Relaxed surfaces of NaNd4Si4Co4K (P4mm)

Miller indices refer to the conventional cell with roughly a = 4.0 Å, c = 20.5 Å. A slab's termination, or an adsorbate's site, needn't be the most stable one. Unless it was free, the lattice is the bulk crystal's, which may come from another functional.

A (111) slab (32 Co, 8 K, 8 Na, 32 Nd and 32 Si atoms, net moment 0.2 μB), relaxed in r2SCAN+rVV10 with the first 42 atoms held:
112
Lattice="5.5939 0 0 0 41.9609 0 0 0 26.5265" pbc="T T F"
K 0 17.274 11.221
K 2.797 38.255 11.221
Na 2.797 20.343 11.642
Na 0 41.323 11.642
Co 1.398 11.418 11.856
Co 4.195 11.418 11.856
Co 1.398 32.398 11.856
Co 4.195 32.398 11.856
Nd 2.797 1.985 12.001
Nd 0 22.965 12.001
Si 0 3.045 12.146
Si 2.797 24.025 12.146
Si 2.797 5.347 12.461
Si 0 26.327 12.461
Nd 0 6.371 12.602
Nd 2.797 27.352 12.602
Nd 2.797 9.025 12.965
Nd 0 30.006 12.965
Si 0 10.051 13.106
Si 2.797 31.032 13.106
Si 2.797 12.353 13.421
Si 0 33.333 13.421
Nd 0 13.414 13.566
Nd 2.797 34.394 13.566
Co 1.398 3.983 13.711
Co 4.195 3.983 13.711
Co 1.398 24.964 13.711
Co 4.195 24.964 13.711
K 2.797 16.888 14.042
K 0 37.868 14.042
Na 0 19.957 14.462
Na 2.797 40.937 14.462
Co 1.398 11.032 14.677
Co 4.195 11.032 14.677
Co 1.398 32.012 14.677
Co 4.195 32.012 14.677
Nd 0 1.598 14.821
Nd 2.797 22.579 14.821
Si 2.797 2.659 14.967
Si 0 23.639 14.967
Si 0 4.961 15.282
Si 2.797 25.941 15.282
K 2.801 17.196 7.72
K 5.59 38.176 7.72
Si 2.796 13.076 7.775
Si 0.001 34.056 7.775
Nd 0.001 13.904 7.893
Nd 2.796 34.884 7.893
Co 1.398 4.831 8.187
Co 4.195 4.834 8.191
Co 1.399 25.812 8.187
Co 4.196 25.814 8.191
Na 0.002 20.825 8.862
Na 2.795 41.805 8.862
Nd 5.592 2.595 9.074
Nd 2.799 23.576 9.074
Co 1.504 11.858 9.153
Co 4.082 11.859 9.156
Co 1.293 32.838 9.153
Co 4.309 32.84 9.156
Si 2.796 3.5 9.35
Si 0.001 24.481 9.35
Si 5.593 5.773 9.692
Nd 2.796 6.733 9.704
Si 2.798 26.754 9.692
Nd 0.001 27.714 9.704
Nd 5.593 9.504 10.035
Nd 2.798 30.485 10.035
Si 2.795 10.373 10.333
Si 0.002 31.353 10.333
Si 0.001 12.724 10.616
Si 2.796 33.704 10.616
Nd 2.801 13.842 10.757
Nd 5.59 34.823 10.757
Co 1.396 4.384 10.945
Co 4.199 4.383 10.944
Co 1.401 25.365 10.945
Co 4.192 25.364 10.944
Nd 2.797 6.051 15.352
Nd 0 27.031 15.352
Nd 0.001 8.516 15.668
Nd 2.796 29.496 15.668
Si 2.798 9.612 15.906
Si 5.593 30.593 15.906
Si 0.001 11.892 16.276
Si 2.796 32.872 16.276
Co 1.41 3.644 16.523
Co 4.183 3.645 16.522
Nd 2.799 12.751 16.507
Co 1.387 24.625 16.523
Co 4.208 24.625 16.522
Nd 5.592 33.732 16.507
Co 1.288 10.374 17.413
Co 4.307 10.375 17.412
K 0.001 16.042 17.436
Co 1.509 31.354 17.413
Co 4.084 31.355 17.412
K 2.796 37.023 17.436
Na 2.793 20.034 17.502
Na 0.004 41.015 17.502
Si 0 2.303 17.751
Si 2.797 23.284 17.751
Si 2.798 4.883 18.008
Si 5.593 25.864 18.008
Nd 2.797 1.864 18.186
Nd 0 22.845 18.186
Nd 0.001 5.402 18.4
Nd 2.796 26.383 18.4
Nd 2.797 8.122 18.619
Si 5.593 8.934 18.627
Nd 0 29.103 18.619
Si 2.798 29.914 18.627

A (110) slab (16 Co, 4 K, 4 Na, 16 Nd and 16 Si atoms, net moment 0.4 μB), relaxed in r2SCAN+rVV10 with the first 24 atoms held:
56
Lattice="5.5939 0 0 0 20.7864 0 0 0 26.947" pbc="T T F"
Na 0 0.136 12.05
Nd 2.797 2.783 12.05
Si 0 3.853 12.05
Si 2.797 6.177 12.05
Nd 0 7.211 12.05
Nd 2.797 9.889 12.05
Si 0 10.925 12.05
Si 2.797 13.248 12.05
Nd 0 14.319 12.05
K 2.797 17.825 12.05
Co 1.398 4.995 13.473
Co 4.195 4.995 13.473
Co 1.398 12.109 13.473
Co 4.195 12.109 13.473
Na 2.797 0.136 14.897
Nd 0 2.783 14.897
Si 2.797 3.853 14.897
Si 0 6.177 14.897
Nd 2.797 7.211 14.897
Nd 0 9.889 14.897
Si 2.797 10.925 14.897
Si 0 13.248 14.897
Nd 2.797 14.319 14.897
K 0 17.825 14.897
Co 1.391 11.977 7.884
Co 4.201 11.978 7.884
K 5.591 17.461 8.56
Nd 0 3.427 8.754
Nd 2.796 6.985 9.005
Na 2.79 0.572 9.081
Nd 2.797 14.081 9.073
Si 2.797 3.817 9.238
Nd 0.001 9.872 9.151
Si 0 13.158 9.213
Si 5.592 6.374 9.253
Si 2.797 10.86 9.252
Co 1.398 5.016 10.619
Co 4.197 5.016 10.621
Co 1.401 12.075 10.675
Co 4.19 12.076 10.675
Co 1.404 5.027 16.272
Co 4.189 5.026 16.274
Co 1.399 12.085 16.331
Co 4.195 12.088 16.324
Na 0.001 0.243 17.723
Si 0 3.951 17.733
Si 2.797 6.247 17.696
Si 5.589 10.708 17.69
Si 2.797 13.292 17.708
Nd 0 7.238 17.79
Nd 2.798 3.021 17.894
Nd 2.794 10.108 17.934
Nd 0.002 13.612 18.234
K 2.8 17.024 18.314
Co 1.387 5.133 19.066
Co 4.207 5.134 19.061
